Relaxed structures from a DFT study of CH3CH2CH adsorbed on Si-terminated hexagonal MoSi2(10-11)

They can include metastable forms and reference structures, such as a clean host or a free molecule. Learned potentials proposed many of the starting structures, and made any amorphous part.

A slab (C3H6Mo18Si42), relaxed in rev-vdW-DF2 with the first 27 atoms held:
69
Lattice="10.3614 0 0 -1.1248 10.3002 0 0 0 25" pbc="T T F"
Si 4.466 0.665 6
Si 9.451 2.389 6.018
Si 7.545 4.098 6
Si 2.169 5.822 6.018
Si 0.262 7.532 6
Si 5.248 9.255 6.018
Si 1.502 1.751 6.596
Si 4.58 5.184 6.596
Si 7.659 8.617 6.596
Si 7.383 1.099 7.139
Mo 5.476 2.832 7.148
Si 0.1 4.532 7.139
Mo 8.555 6.265 7.148
Si 3.179 7.965 7.139
Mo 1.273 9.699 7.148
Mo 9.818 0.487 7.717
Mo 2.536 3.92 7.717
Mo 5.614 7.354 7.717
Si 3.408 1.566 8.296
Mo 8.417 3.292 8.287
Si 6.487 4.999 8.296
Mo 1.134 6.726 8.287
Si -0.796 8.433 8.296
Mo 4.213 10.159 8.287
Si 0.491 2.657 8.839
Si 3.57 6.09 8.839
Si 6.649 9.524 8.839
Si 1.387 0.369 9.379
Si 6.362 2.113 9.424
Si 4.466 3.808 9.375
Si 9.437 5.532 9.429
Si 7.55 7.241 9.374
Si 2.16 8.973 9.427
Si 8.755 1.485 10.072
Si 1.484 4.911 10.087
Si 4.559 8.344 10.076
Mo 2.34 2.557 10.478
Mo 5.418 5.991 10.478
Mo 8.498 9.421 10.511
Si 4.271 0.841 10.584
Si 7.354 4.271 10.598
Si 0.075 7.7 10.557
Mo 6.68 0.201 11.163
Mo 9.789 3.622 11.203
Mo 2.504 7.05 11.168
Mo 5.265 3.055 11.612
Mo 8.344 6.483 11.616
Mo 1.053 9.911 11.623
Si 0.315 1.275 11.794
Si 3.398 4.708 11.835
Si 6.448 8.124 11.805
Si 0.372 5.879 12.237
Si 3.455 9.275 12.234
Si 7.652 2.393 12.265
Si 8.679 0.084 12.762
Si 3.246 1.73 12.82
Si 1.489 3.437 12.821
Si 6.298 5.174 12.827
Si 4.561 6.88 12.828
Si -0.89 8.557 12.848
C 8.383 9.468 14.211
H 7.115 7.772 14.656
H 9.024 10.191 14.743
C 7.566 8.627 15.187
H 5.737 9.814 15.16
H 8.251 8.195 15.94
C 6.468 9.428 15.89
H 6.886 10.29 16.432
H 5.923 8.801 16.612

A slab (C3H6Mo18Si42), relaxed in rev-vdW-DF2 with the first 27 atoms held:
69
Lattice="10.3614 0 0 -1.1248 10.3002 0 0 0 25" pbc="T T F"
Si 4.466 0.665 6
Si 9.451 2.389 6.018
Si 7.545 4.098 6
Si 2.169 5.822 6.018
Si 0.262 7.532 6
Si 5.248 9.255 6.018
Si 1.502 1.751 6.596
Si 4.58 5.184 6.596
Si 7.659 8.617 6.596
Si 7.383 1.099 7.139
Mo 5.476 2.832 7.148
Si 0.1 4.532 7.139
Mo 8.555 6.265 7.148
Si 3.179 7.965 7.139
Mo 1.273 9.699 7.148
Mo 9.818 0.487 7.717
Mo 2.536 3.92 7.717
Mo 5.614 7.354 7.717
Si 3.408 1.566 8.296
Mo 8.417 3.292 8.287
Si 6.487 4.999 8.296
Mo 1.134 6.726 8.287
Si -0.796 8.433 8.296
Mo 4.213 10.159 8.287
Si 0.491 2.657 8.839
Si 3.57 6.09 8.839
Si 6.649 9.524 8.839
Si 1.386 0.37 9.379
Si 6.363 2.113 9.426
Si 4.467 3.807 9.375
Si 9.438 5.533 9.429
Si 7.549 7.241 9.374
Si 2.161 8.974 9.428
Si 8.758 1.484 10.072
Si 1.485 4.912 10.088
Si 4.561 8.345 10.078
Mo 2.341 2.558 10.478
Mo 5.418 5.991 10.477
Mo 8.497 9.418 10.512
Si 4.271 0.843 10.585
Si 7.354 4.273 10.597
Si 0.076 7.701 10.556
Mo 6.681 0.204 11.161
Mo 9.788 3.628 11.197
Mo 2.507 7.052 11.168
Mo 5.263 3.057 11.613
Mo 8.345 6.483 11.614
Mo 1.054 9.912 11.62
Si 0.305 1.27 11.809
Si 3.396 4.709 11.836
Si 6.452 8.128 11.812
Si 0.372 5.88 12.239
Si 3.456 9.28 12.231
Si 7.655 2.395 12.261
Si 8.697 0.095 12.768
Si 3.241 1.732 12.822
Si 1.486 3.441 12.821
Si 6.301 5.179 12.826
Si 4.569 6.884 12.826
Si -0.88 8.558 12.85
C 8.372 9.435 14.205
H 7.684 8.686 14.631
H 0.589 0.607 14.841
C 9.061 10.254 15.295
H 8.699 1.54 15.474
H -0.756 9.563 15.964
C 9.207 0.799 16.113
H 8.43 0.172 16.577
H 9.727 1.345 16.913

A slab (C3H6Mo18Si42), relaxed in rev-vdW-DF2 with the first 27 atoms held:
69
Lattice="10.3614 0 0 -1.1248 10.3002 0 0 0 25" pbc="T T F"
Si 4.466 0.665 6
Si 9.451 2.389 6.018
Si 7.545 4.098 6
Si 2.169 5.822 6.018
Si 0.262 7.532 6
Si 5.248 9.255 6.018
Si 1.502 1.751 6.596
Si 4.58 5.184 6.596
Si 7.659 8.617 6.596
Si 7.383 1.099 7.139
Mo 5.476 2.832 7.148
Si 0.1 4.532 7.139
Mo 8.555 6.265 7.148
Si 3.179 7.965 7.139
Mo 1.273 9.699 7.148
Mo 9.818 0.487 7.717
Mo 2.536 3.92 7.717
Mo 5.614 7.354 7.717
Si 3.408 1.566 8.296
Mo 8.417 3.292 8.287
Si 6.487 4.999 8.296
Mo 1.134 6.726 8.287
Si -0.796 8.433 8.296
Mo 4.213 10.159 8.287
Si 0.491 2.657 8.839
Si 3.57 6.09 8.839
Si 6.649 9.524 8.839
Si 1.388 0.374 9.375
Si 6.359 2.1 9.429
Si 4.471 3.808 9.374
Si 9.443 5.541 9.428
Si 7.544 7.237 9.379
Si 2.159 8.979 9.426
Si 8.767 1.479 10.088
Si 1.482 4.911 10.078
Si 4.555 8.351 10.072
Mo 2.339 2.558 10.477
Mo 5.418 5.984 10.512
Mo 8.498 9.424 10.478
Si 4.275 0.839 10.597
Si 7.359 4.267 10.556
Si 0.067 7.71 10.585
Mo 6.709 0.194 11.197
Mo 9.789 3.619 11.168
Mo 2.477 7.071 11.161
Mo 5.266 3.05 11.613
Mo 8.336 6.478 11.62
Mo 1.06 9.924 11.613
Si 0.317 1.276 11.836
Si 3.373 4.695 11.811
Si 6.462 8.136 11.81
Si 7.654 2.447 12.239
Si 0.377 5.846 12.231
Si 3.451 9.262 12.261
Si 8.768 0.007 12.821
Si 3.222 1.745 12.827
Si 1.49 3.451 12.826
Si 4.493 6.962 12.768
Si 9.399 8.599 12.823
Si 6.402 5.125 12.851
C 5.29 5.999 14.205
H 4.601 5.249 14.628
H 6.743 7.469 14.848
C 5.976 6.816 15.299
H 4.489 8.402 15.474
H 6.518 6.124 15.968
C 4.995 7.661 16.114
H 4.217 7.034 16.576
H 5.514 8.208 16.915

A slab (C3H6Mo18Si42), relaxed in rev-vdW-DF2 with the first 27 atoms held:
69
Lattice="10.3614 0 0 -1.1248 10.3002 0 0 0 25" pbc="T T F"
Si 4.466 0.665 6
Si 9.451 2.389 6.018
Si 7.545 4.098 6
Si 2.169 5.822 6.018
Si 0.262 7.532 6
Si 5.248 9.255 6.018
Si 1.502 1.751 6.596
Si 4.58 5.184 6.596
Si 7.659 8.617 6.596
Si 7.383 1.099 7.139
Mo 5.476 2.832 7.148
Si 0.1 4.532 7.139
Mo 8.555 6.265 7.148
Si 3.179 7.965 7.139
Mo 1.273 9.699 7.148
Mo 9.818 0.487 7.717
Mo 2.536 3.92 7.717
Mo 5.614 7.354 7.717
Si 3.408 1.566 8.296
Mo 8.417 3.292 8.287
Si 6.487 4.999 8.296
Mo 1.134 6.726 8.287
Si -0.796 8.433 8.296
Mo 4.213 10.159 8.287
Si 0.491 2.657 8.839
Si 3.57 6.09 8.839
Si 6.649 9.524 8.839
Si 1.388 0.374 9.375
Si 6.359 2.1 9.429
Si 4.471 3.808 9.374
Si 9.443 5.541 9.428
Si 7.544 7.237 9.379
Si 2.159 8.979 9.426
Si 8.767 1.479 10.089
Si 1.482 4.911 10.078
Si 4.554 8.352 10.073
Mo 2.339 2.558 10.477
Mo 5.417 5.985 10.512
Mo 8.499 9.425 10.478
Si 4.275 0.839 10.598
Si 7.358 4.267 10.555
Si 0.067 7.71 10.585
Mo 6.71 0.194 11.198
Mo 9.788 3.62 11.168
Mo 2.476 7.072 11.161
Mo 5.266 3.05 11.613
Mo 8.336 6.478 11.619
Mo 1.06 9.924 11.613
Si 0.318 1.277 11.836
Si 3.372 4.695 11.811
Si 6.464 8.136 11.808
Si 7.655 2.448 12.239
Si 0.376 5.845 12.23
Si 3.452 9.26 12.264
Si 8.77 0.009 12.82
Si 3.222 1.745 12.827
Si 1.49 3.452 12.827
Si 6.403 5.125 12.845
Si 4.492 6.961 12.769
Si 9.398 8.599 12.823
C 5.291 5.999 14.204
H 4.615 5.238 14.628
H 6.641 7.568 14.84
C 6.002 6.793 15.298
H 7.642 5.396 15.617
H 5.251 7.331 15.904
C 6.85 5.895 16.199
H 6.236 5.113 16.671
H 7.335 6.477 16.996

A slab (C3H6Mo18Si42), relaxed in rev-vdW-DF2 with the first 27 atoms held:
69
Lattice="10.3614 0 0 -1.1248 10.3002 0 0 0 25" pbc="T T F"
Si 4.466 0.665 6
Si 9.451 2.389 6.018
Si 7.545 4.098 6
Si 2.169 5.822 6.018
Si 0.262 7.532 6
Si 5.248 9.255 6.018
Si 1.502 1.751 6.596
Si 4.58 5.184 6.596
Si 7.659 8.617 6.596
Si 7.383 1.099 7.139
Mo 5.476 2.832 7.148
Si 0.1 4.532 7.139
Mo 8.555 6.265 7.148
Si 3.179 7.965 7.139
Mo 1.273 9.699 7.148
Mo 9.818 0.487 7.717
Mo 2.536 3.92 7.717
Mo 5.614 7.354 7.717
Si 3.408 1.566 8.296
Mo 8.417 3.292 8.287
Si 6.487 4.999 8.296
Mo 1.134 6.726 8.287
Si -0.796 8.433 8.296
Mo 4.213 10.159 8.287
Si 0.491 2.657 8.839
Si 3.57 6.09 8.839
Si 6.649 9.524 8.839
Si 1.39 0.374 9.376
Si 6.358 2.103 9.424
Si 4.466 3.805 9.371
Si 9.444 5.542 9.419
Si 7.549 7.241 9.374
Si 2.159 8.969 9.441
Si 8.759 1.48 10.078
Si 1.483 4.91 10.081
Si 4.56 8.347 10.072
Mo 2.339 2.552 10.474
Mo 5.421 5.994 10.481
Mo 8.521 9.431 10.492
Si 4.262 0.833 10.597
Si 7.344 4.26 10.58
Si 0.065 7.707 10.603
Mo 6.695 0.19 11.15
Mo 9.775 3.633 11.177
Mo 2.504 7.036 11.156
Mo 5.259 3.055 11.609
Mo 8.326 6.472 11.607
Mo 1.054 9.946 11.687
Si 0.294 1.299 11.81
Si 3.406 4.712 11.828
Si 6.426 8.131 11.864
Si 7.651 2.403 12.244
Si 0.381 5.82 12.223
Si 3.473 9.255 12.231
Si 8.662 0.04 12.82
Si 3.246 1.784 12.834
Si 1.477 3.452 12.819
Si 6.289 5.168 12.828
Si 4.544 6.886 12.849
Si 9.049 8.493 12.908
C 0.294 9.1 13.671
H 0.878 8.188 13.895
H 0.743 0.575 14.729
C 0.219 9.97 14.922
H 2.363 0.033 15.155
H 8.983 8.902 15.954
C -0.34 9.224 16.137
H 0.256 8.324 16.356
H -0.335 9.863 17.032
